Relaxed structures: P63/mmc BN(0001) on P212121 GeF2(101)

8 cells of BN(0001) on 1 of GeF2(101), with [11-20] along [010]; the film is strained by +4.9% and +1.7% in the plane and +0.4% along its normal. The learned potential PET-MAD placed the film on the substrate, for up to three pairs of terminations. DFT then relaxed up to 6 Å on each side of the interface, with the rest of the substrate held and the rest of the film rigid, and the same atoms of each slab alone.

The interface (48 B, 40 F, 20 Ge and 48 N atoms), relaxed in r2SCAN+rVV10:
156
Lattice="5.0903 0 0 0 9.093 0 0 0 51.84" pbc="T T F"
Ge 0.007 3.523 6.709
F 4.623 0.706 6.967
F 0.475 5.229 7.119
Ge 2.62 6.536 7.59
F 1.383 7.963 7.615
F 1.406 2.871 7.809
F 3.951 3.509 8.304
F 3.936 7.738 8.521
Ge 0.082 0.146 8.559
F 2.955 1.248 9.266
F 2.127 6.017 9.268
Ge 2.575 2.972 9.588
Ge 0.005 5.764 10.699
F 4.619 2.81 10.935
F 0.432 7.471 11.174
F 1.366 1.017 11.734
Ge 2.527 8.628 11.654
F 1.195 5.09 12.016
F 3.74 5.878 12.293
F 3.895 0.846 12.562
Ge 5.051 2.349 12.66
F 3.017 3.438 13.086
F 2.073 8.157 13.396
Ge 2.585 5.166 13.619
Ge 0.04 7.941 14.546
F 4.619 4.95 14.769
F 0.472 0.576 15.08
Ge 2.506 1.665 15.505
F 1.35 3.168 15.604
F 1.195 7.229 15.873
F 3.74 8.017 16.149
F 3.895 2.985 16.418
Ge 5.051 4.488 16.517
F 3.017 5.577 16.942
F 2.073 1.203 17.253
Ge 2.585 7.305 17.476
Ge 0.04 0.987 18.403
F 4.619 7.089 18.626
F 0.472 2.715 18.936
Ge 2.506 3.804 19.362
F 1.35 5.307 19.461
F 1.195 0.275 19.73
F 3.766 1.06 20.059
F 3.897 5.133 20.293
Ge 5.054 6.621 20.372
F 3.017 7.735 20.793
F 2.074 3.337 21.087
Ge 2.573 0.338 21.333
Ge 0.034 3.204 22.318
F 4.591 0.049 22.751
F 0.509 4.886 22.761
Ge 2.648 6.086 23.539
F 1.344 2.496 23.569
F 1.373 7.519 23.595
F 3.9 3.271 24.077
Ge 0.016 8.78 24.475
F 3.905 7.334 24.595
F 3.035 0.922 24.881
F 2.1 5.457 25.104
Ge 2.498 2.643 25.173
N 0.464 6.362 28.246
B 1.738 7.122 28.247
B 4.281 7.12 28.248
N 4.282 8.635 28.249
B 0.465 0.303 28.258
B 3.01 0.302 28.26
N 0.465 1.817 28.266
N 3.01 1.817 28.276
B 1.736 2.584 28.284
B 4.283 2.581 28.274
N 1.736 4.091 28.284
N 4.28 4.089 28.252
B 0.464 4.854 28.254
B 3.007 4.855 28.259
N 3.009 6.363 28.258
N 1.737 8.636 28.252
N 0.459 0.341 31.548
N 3.004 0.341 31.548
B 0.459 1.852 31.549
B 3.004 1.852 31.549
N 1.732 2.614 31.55
N 4.277 2.614 31.549
B 1.732 4.126 31.549
B 4.275 4.125 31.55
N 0.458 4.886 31.548
N 3.003 4.888 31.549
B 0.458 6.398 31.547
B 3.004 6.399 31.547
N 1.731 7.16 31.549
N 4.276 7.161 31.549
B 1.732 8.671 31.548
B 4.277 8.672 31.548
B 0.46 0.295 34.805
B 3.005 0.295 34.805
N 0.46 1.806 34.805
N 3.005 1.806 34.805
B 1.732 2.568 34.805
B 4.277 2.568 34.805
N 1.732 4.079 34.805
N 4.278 4.079 34.805
B 0.46 4.841 34.805
B 3.005 4.841 34.805
N 0.46 6.352 34.805
N 3.005 6.352 34.805
B 1.732 7.115 34.805
B 4.277 7.115 34.805
N 1.732 8.626 34.805
N 4.278 8.626 34.805
N 0.459 0.302 38.056
N 3.004 0.302 38.056
B 0.459 1.813 38.055
B 3.005 1.813 38.055
N 1.731 2.576 38.056
N 4.277 2.576 38.056
B 1.732 4.087 38.055
B 4.277 4.087 38.055
N 0.459 4.849 38.056
N 3.004 4.849 38.056
B 0.459 6.36 38.055
B 3.005 6.36 38.055
N 1.731 7.122 38.056
N 4.277 7.122 38.056
B 1.732 8.633 38.055
B 4.277 8.633 38.055
B 0.464 0.282 41.466
B 3.009 0.282 41.466
N 0.463 1.793 41.466
N 3.009 1.793 41.466
B 1.737 2.555 41.466
B 4.282 2.555 41.466
N 1.736 4.067 41.466
N 4.281 4.067 41.466
B 0.464 4.829 41.466
B 3.009 4.829 41.466
N 0.463 6.34 41.466
N 3.009 6.34 41.466
B 1.737 7.102 41.466
B 4.282 7.102 41.466
N 1.736 8.613 41.466
N 4.281 8.613 41.466
N 0.472 0.31 44.855
N 3.017 0.31 44.855
B 0.472 1.821 44.852
B 3.017 1.821 44.852
N 1.744 2.584 44.855
N 4.289 2.584 44.855
B 1.745 4.095 44.852
B 4.29 4.095 44.852
N 0.472 4.857 44.855
N 3.017 4.857 44.855
B 0.472 6.368 44.852
B 3.017 6.368 44.852
N 1.744 7.13 44.855
N 4.289 7.13 44.855
B 1.745 8.641 44.852
B 4.29 8.641 44.852

The strained slab of P63/mmc BN(0001) alone (48 B and 48 N atoms), relaxed in r2SCAN+rVV10:
96
Lattice="5.0903 0 0 0 9.093 0 0 0 30.24" pbc="T T F"
B 0.472 0.301 6.698
B 3.018 0.302 6.697
N 0.472 1.813 6.696
N 3.018 1.813 6.696
B 1.745 2.574 6.698
B 4.29 2.575 6.698
N 1.745 4.087 6.696
N 4.29 4.087 6.696
B 0.472 4.849 6.698
B 3.018 4.849 6.697
N 0.472 6.36 6.696
N 3.017 6.36 6.696
B 1.745 7.122 6.697
B 4.29 7.122 6.699
N 1.744 8.633 6.695
N 4.29 8.633 6.696
N 0.459 0.325 10.088
N 3.003 0.325 10.087
B 0.459 1.836 10.087
B 3.003 1.836 10.086
N 1.731 2.598 10.087
N 4.276 2.598 10.087
B 1.731 4.109 10.087
B 4.276 4.109 10.086
N 0.458 4.871 10.087
N 3.003 4.871 10.087
B 0.459 6.383 10.087
B 3.004 6.383 10.086
N 1.73 7.145 10.086
N 4.276 7.145 10.087
B 1.731 8.656 10.087
B 4.276 8.656 10.088
B 0.458 0.312 13.495
B 3.003 0.312 13.495
N 0.458 1.823 13.495
N 3.003 1.823 13.495
B 1.73 2.585 13.495
B 4.276 2.585 13.495
N 1.73 4.096 13.495
N 4.276 4.096 13.495
B 0.458 4.858 13.495
B 3.003 4.858 13.495
N 0.458 6.369 13.495
N 3.003 6.369 13.495
B 1.73 7.132 13.495
B 4.276 7.132 13.495
N 1.73 8.642 13.495
N 4.276 8.642 13.495
N 0.457 0.319 16.746
N 3.002 0.319 16.746
B 0.457 1.83 16.745
B 3.003 1.83 16.745
N 1.73 2.593 16.746
N 4.275 2.593 16.746
B 1.73 4.103 16.745
B 4.275 4.103 16.745
N 0.457 4.866 16.746
N 3.002 4.866 16.746
B 0.457 6.377 16.745
B 3.003 6.377 16.745
N 1.73 7.139 16.746
N 4.275 7.139 16.746
B 1.73 8.65 16.745
B 4.275 8.65 16.745
B 0.462 0.299 20.156
B 3.007 0.299 20.156
N 0.462 1.81 20.156
N 3.007 1.81 20.156
B 1.735 2.572 20.156
B 4.28 2.572 20.156
N 1.734 4.084 20.156
N 4.279 4.084 20.156
B 0.462 4.846 20.156
B 3.007 4.846 20.156
N 0.462 6.357 20.156
N 3.007 6.357 20.156
B 1.735 7.119 20.156
B 4.28 7.119 20.156
N 1.734 8.63 20.156
N 4.279 8.63 20.156
N 0.47 0.327 23.545
N 3.015 0.327 23.545
B 0.47 1.838 23.542
B 3.015 1.838 23.542
N 1.742 2.6 23.545
N 4.287 2.6 23.545
B 1.743 4.111 23.542
B 4.288 4.111 23.542
N 0.47 4.874 23.545
N 3.015 4.874 23.545
B 0.47 6.385 23.542
B 3.015 6.385 23.542
N 1.742 7.147 23.545
N 4.287 7.147 23.545
B 1.743 8.658 23.542
B 4.288 8.658 23.542
